Relaxed structures: P63/mmc Ti2AlC(0001) on Fm-3m Al(111)

16 cells of Ti2AlC(0001) on 19 of Al(111), with [2-1-10] along [2-53]; the film is strained by +0.4% and +0.4% in the plane and −0.2% along its normal. The learned potential PET-MAD placed the film on the substrate, for up to three pairs of terminations. DFT then relaxed up to 6 Å on each side of the interface, with the rest of the substrate held and the rest of the film rigid, and the same atoms of each slab alone.

The interface (146 Al, 32 C and 64 Ti atoms), relaxed in r2SCAN+rVV10:
242
Lattice="-1.4063 -12.1793 0 9.8444 -7.3076 0 0 0 38.4" pbc="T T F"
Al 5.624 -16.248 6.63
Al 8.436 -16.248 6.63
Al 1.405 -13.812 6.63
Al 4.217 -13.812 6.63
Al 7.03 -13.812 6.63
Al -0.002 -11.376 6.63
Al 2.811 -11.376 6.63
Al 5.624 -11.376 6.63
Al 8.436 -11.376 6.63
Al 1.405 -8.941 6.63
Al 4.217 -8.941 6.63
Al 7.03 -8.941 6.63
Al -0.002 -6.505 6.63
Al 2.811 -6.505 6.63
Al 5.624 -6.505 6.63
Al 8.436 -6.505 6.63
Al 1.405 -4.069 6.63
Al 4.217 -4.069 6.63
Al -0.002 -1.633 6.63
Al 8.44 -17.867 8.948
Al 4.221 -15.431 8.948
Al 7.033 -15.431 8.948
Al 0.002 -12.995 8.948
Al 2.814 -12.995 8.948
Al 5.627 -12.995 8.948
Al 8.44 -12.995 8.948
Al 1.408 -10.559 8.948
Al 4.221 -10.559 8.948
Al 7.033 -10.559 8.948
Al 0.002 -8.124 8.948
Al 2.814 -8.124 8.948
Al 5.627 -8.124 8.948
Al 8.44 -8.124 8.948
Al 1.408 -5.688 8.948
Al 4.221 -5.688 8.948
Al 7.033 -5.688 8.948
Al 0.002 -3.252 8.948
Al 2.814 -3.252 8.948
Al 7.032 -17.051 11.245
Al 2.813 -14.615 11.245
Al 5.625 -14.615 11.245
Al 8.438 -14.615 11.245
Al 1.406 -12.179 11.245
Al 4.219 -12.179 11.245
Al 7.032 -12.179 11.245
Al 0 -9.744 11.245
Al 2.813 -9.743 11.245
Al 5.625 -9.743 11.245
Al 8.438 -9.743 11.245
Al 1.406 -7.308 11.245
Al 4.219 -7.308 11.245
Al 7.032 -7.308 11.245
Al 0 -4.872 11.245
Al 2.813 -4.872 11.245
Al 5.625 -4.872 11.245
Al 1.406 -2.436 11.245
Al 0 0 11.245
Al 5.625 -16.239 13.541
Al 8.438 -16.239 13.541
Al 1.406 -13.803 13.541
Al 4.219 -13.803 13.541
Al 7.032 -13.803 13.541
Al 0 -11.367 13.541
Al 2.813 -11.367 13.541
Al 5.625 -11.367 13.541
Al 8.438 -11.367 13.541
Al 1.406 -8.931 13.541
Al 4.219 -8.931 13.541
Al 7.032 -8.931 13.541
Al 0 -6.496 13.541
Al 2.813 -6.496 13.541
Al 5.625 -6.496 13.541
Al 8.438 -6.496 13.541
Al 1.406 -4.06 13.541
Al 4.219 -4.06 13.541
Al 0 -1.624 13.541
Al 8.422 -17.876 15.823
Al 4.202 -15.443 15.848
Al 7.01 -15.422 15.836
Al 2.799 -13.006 15.847
Al 5.589 -13.013 15.817
Al 1.406 -10.586 15.84
Al 7.033 -10.584 15.815
Al 4.202 -10.548 15.817
Al 2.792 -8.13 15.85
Al 5.609 -8.132 15.849
Al 8.409 -8.14 15.834
Al 1.366 -5.709 15.789
Al 4.226 -5.724 15.788
Al 2.798 -3.23 15.791
Al -0.034 -13.012 15.866
Al 8.42 -13.016 15.85
Al -0.01 -8.146 15.869
Al 7.024 -5.691 15.869
Al -0.019 -3.262 15.852
Al 2.797 -4.888 17.834
Al 7.184 -16.828 18.098
Al 6.907 -12.353 18.075
Al 4.104 -12.01 18.067
Al 0.093 -10.017 18.111
Al 5.802 -9.754 18.055
Al 9.546 -7.292 18.111
Al 2.837 -14.724 18.201
Al 5.489 -14.605 18.217
Al 8.536 -14.54 18.211
Al 1.4 -12.316 18.209
Al 8.466 -9.871 18.218
Al 2.88 -9.643 18.214
Al 1.301 -7.264 18.205
Al 4.111 -7.299 18.198
Al 6.895 -7.25 18.213
Al 5.612 -4.977 18.202
Al 0.047 -4.791 18.198
Al 1.492 -2.398 18.195
Ti 6.646 -17.708 20.517
Ti 4.221 -15.784 20.529
Ti 7.029 -14.608 20.512
Ti 1.728 -13.975 20.546
Ti 4.605 -12.842 20.518
Ti -0.632 -12.163 20.516
Ti 7.425 -11.5 20.52
Ti 2.104 -10.947 20.509
Ti 4.852 -9.722 20.517
Ti -0.386 -9.056 20.514
Ti 7.744 -8.51 20.51
Ti 2.49 -7.927 20.528
Ti 5.303 -6.669 20.544
Ti 0.001 -6.115 20.546
Ti 2.814 -4.855 20.495
Ti 0.315 -3.048 20.527
C 8.438 -17.848 21.621
C 5.978 -16.035 21.648
C 6.351 -12.966 21.643
C 3.869 -11.175 21.64
C 6.659 -9.92 21.64
C 1.395 -9.318 21.646
C 9.504 -8.706 21.647
C 1.769 -6.283 21.648
C 4.569 -5.05 21.647
C 2.1 -3.239 21.646
C 8.775 -14.799 21.692
C 3.506 -14.192 21.675
C 1.067 -12.36 21.691
C 9.145 -11.771 21.675
C 4.226 -8.098 21.674
C 7.033 -6.903 21.69
Ti 7.725 -16.238 22.796
Ti 5.285 -14.4 22.806
Ti 8.08 -13.175 22.807
Ti 2.821 -12.565 22.806
Ti 5.626 -11.352 22.784
Ti 0.346 -10.727 22.794
Ti 8.434 -10.125 22.804
Ti 3.159 -9.537 22.803
Ti 5.978 -8.317 22.806
Ti 0.713 -7.702 22.809
Ti 8.806 -7.092 22.796
Ti 3.516 -6.475 22.8
Ti 6.326 -5.254 22.808
Ti 1.061 -4.657 22.8
Ti 3.862 -3.44 22.801
Ti 1.4 -1.616 22.808
Al 6.679 -17.643 25.069
Al 4.218 -15.816 25.069
Al 7.031 -14.598 25.069
Al 1.757 -13.99 25.069
Al 4.57 -12.772 25.069
Al -0.704 -12.163 25.069
Al 7.382 -11.554 25.069
Al 2.108 -10.945 25.069
Al 4.921 -9.727 25.069
Al -0.353 -9.118 25.069
Al 7.734 -8.509 25.069
Al 2.46 -7.9 25.069
Al 5.273 -6.682 25.069
Al -0.001 -6.073 25.069
Al 2.812 -4.855 25.069
Al 0.351 -3.028 25.069
Ti 7.734 -16.224 27.314
Ti 5.273 -14.398 27.314
Ti 8.086 -13.18 27.314
Ti 2.812 -12.571 27.314
Ti 5.625 -11.353 27.314
Ti 0.351 -10.744 27.314
Ti 8.437 -10.135 27.314
Ti 3.164 -9.526 27.314
Ti 5.976 -8.308 27.314
Ti 0.703 -7.699 27.314
Ti 8.789 -7.09 27.314
Ti 3.515 -6.481 27.314
Ti 6.328 -5.263 27.314
Ti 1.054 -4.654 27.314
Ti 3.867 -3.436 27.314
Ti 1.406 -1.609 27.314
C 8.437 -17.849 28.457
C 5.976 -16.022 28.457
C 8.789 -14.804 28.457
C 3.515 -14.195 28.457
C 6.328 -12.977 28.457
C 1.054 -12.368 28.457
C 9.14 -11.759 28.457
C 3.867 -11.15 28.457
C 6.679 -9.932 28.457
C 1.405 -9.324 28.457
C 9.492 -8.715 28.457
C 4.218 -8.106 28.457
C 7.031 -6.888 28.457
C 1.757 -6.279 28.457
C 4.57 -5.061 28.457
C 2.109 -3.234 28.457
Ti 6.679 -17.646 29.616
Ti 4.218 -15.819 29.616
Ti 7.031 -14.601 29.616
Ti 1.757 -13.992 29.616
Ti 4.57 -12.774 29.616
Ti -0.704 -12.165 29.616
Ti 7.382 -11.556 29.616
Ti 2.109 -10.947 29.616
Ti 4.921 -9.729 29.616
Ti -0.352 -9.12 29.616
Ti 7.734 -8.511 29.616
Ti 2.46 -7.902 29.616
Ti 5.273 -6.684 29.616
Ti -0.001 -6.075 29.616
Ti 2.812 -4.858 29.616
Ti 0.351 -3.031 29.616
Al 7.742 -16.226 31.844
Al 5.28 -14.399 31.844
Al 8.093 -13.181 31.844
Al 2.819 -12.572 31.844
Al 5.632 -11.354 31.844
Al 0.358 -10.745 31.844
Al 8.445 -10.136 31.844
Al 3.171 -9.527 31.844
Al 5.984 -8.309 31.844
Al 0.71 -7.7 31.844
Al 8.796 -7.091 31.844
Al 3.522 -6.482 31.844
Al 6.335 -5.264 31.844
Al 1.061 -4.655 31.844
Al 3.874 -3.437 31.844
Al 1.413 -1.61 31.844

The strained slab of P63/mmc Ti2AlC(0001) alone (32 Al, 32 C and 64 Ti atoms), relaxed in r2SCAN+rVV10:
128
Lattice="-1.4063 -12.1793 0 9.8444 -7.3076 0 0 0 25.6" pbc="T T F"
Ti 6.688 -17.64 7.136
Ti 4.226 -15.814 7.136
Ti 7.039 -14.596 7.136
Ti 1.766 -13.987 7.136
Ti 4.578 -12.769 7.136
Ti -0.696 -12.16 7.136
Ti 7.391 -11.551 7.136
Ti 2.117 -10.942 7.136
Ti 4.93 -9.724 7.136
Ti -0.344 -9.115 7.136
Ti 7.742 -8.506 7.136
Ti 2.469 -7.897 7.136
Ti 5.281 -6.679 7.136
Ti 0.008 -6.07 7.136
Ti 2.82 -4.852 7.136
Ti 0.359 -3.025 7.136
C 8.444 -17.841 8.251
C 5.983 -16.014 8.251
C 8.796 -14.796 8.251
C 3.522 -14.187 8.251
C 6.335 -12.969 8.251
C 1.061 -12.36 8.251
C 9.148 -11.751 8.251
C 3.874 -11.142 8.251
C 6.686 -9.924 8.251
C 1.413 -9.315 8.251
C 9.499 -8.706 8.251
C 4.225 -8.097 8.251
C 7.038 -6.879 8.251
C 1.764 -6.27 8.251
C 4.577 -5.052 8.251
C 2.116 -3.225 8.251
Ti 7.741 -16.216 9.421
Ti 5.28 -14.389 9.421
Ti 8.092 -13.171 9.421
Ti 2.819 -12.562 9.422
Ti 5.631 -11.344 9.421
Ti 0.358 -10.735 9.421
Ti 8.444 -10.126 9.421
Ti 3.17 -9.517 9.421
Ti 5.983 -8.299 9.421
Ti 0.709 -7.69 9.421
Ti 8.796 -7.081 9.421
Ti 3.522 -6.472 9.422
Ti 6.335 -5.255 9.421
Ti 1.061 -4.646 9.421
Ti 3.873 -3.428 9.422
Ti 1.412 -1.601 9.421
Al 6.686 -17.636 11.685
Al 4.225 -15.809 11.685
Al 7.038 -14.591 11.685
Al 1.764 -13.982 11.685
Al 4.577 -12.764 11.685
Al -0.697 -12.155 11.685
Al 7.389 -11.546 11.685
Al 2.116 -10.937 11.685
Al 4.928 -9.72 11.685
Al -0.345 -9.111 11.685
Al 7.741 -8.502 11.685
Al 2.467 -7.893 11.685
Al 5.28 -6.675 11.685
Al 0.006 -6.066 11.685
Al 2.819 -4.848 11.685
Al 0.358 -3.021 11.685
Ti 7.741 -16.217 13.93
Ti 5.28 -14.39 13.93
Ti 8.093 -13.172 13.93
Ti 2.819 -12.563 13.93
Ti 5.632 -11.345 13.93
Ti 0.358 -10.737 13.93
Ti 8.445 -10.127 13.93
Ti 3.171 -9.519 13.93
Ti 5.984 -8.301 13.93
Ti 0.71 -7.692 13.93
Ti 8.796 -7.083 13.93
Ti 3.522 -6.474 13.93
Ti 6.335 -5.256 13.93
Ti 1.061 -4.647 13.93
Ti 3.874 -3.429 13.93
Ti 1.413 -1.602 13.93
C 8.444 -17.842 15.073
C 5.983 -16.015 15.073
C 8.796 -14.797 15.073
C 3.522 -14.188 15.073
C 6.335 -12.97 15.073
C 1.061 -12.361 15.073
C 9.148 -11.752 15.073
C 3.874 -11.143 15.073
C 6.686 -9.925 15.073
C 1.413 -9.316 15.073
C 9.499 -8.707 15.073
C 4.225 -8.098 15.073
C 7.038 -6.88 15.073
C 1.764 -6.272 15.073
C 4.577 -5.053 15.073
C 2.116 -3.227 15.073
Ti 6.686 -17.639 16.232
Ti 4.225 -15.812 16.232
Ti 7.038 -14.594 16.232
Ti 1.764 -13.985 16.232
Ti 4.577 -12.767 16.232
Ti -0.697 -12.158 16.232
Ti 7.39 -11.549 16.232
Ti 2.116 -10.94 16.232
Ti 4.928 -9.722 16.232
Ti -0.345 -9.113 16.232
Ti 7.741 -8.504 16.232
Ti 2.467 -7.895 16.232
Ti 5.28 -6.677 16.232
Ti 0.006 -6.068 16.232
Ti 2.819 -4.85 16.232
Ti 0.358 -3.023 16.232
Al 7.749 -16.218 18.46
Al 5.288 -14.391 18.46
Al 8.1 -13.173 18.46
Al 2.827 -12.564 18.46
Al 5.639 -11.347 18.46
Al 0.365 -10.738 18.46
Al 8.452 -10.129 18.46
Al 3.178 -9.52 18.46
Al 5.991 -8.302 18.46
Al 0.717 -7.693 18.46
Al 8.803 -7.084 18.46
Al 3.53 -6.475 18.46
Al 6.342 -5.257 18.46
Al 1.069 -4.648 18.46
Al 3.881 -3.43 18.46
Al 1.42 -1.603 18.46
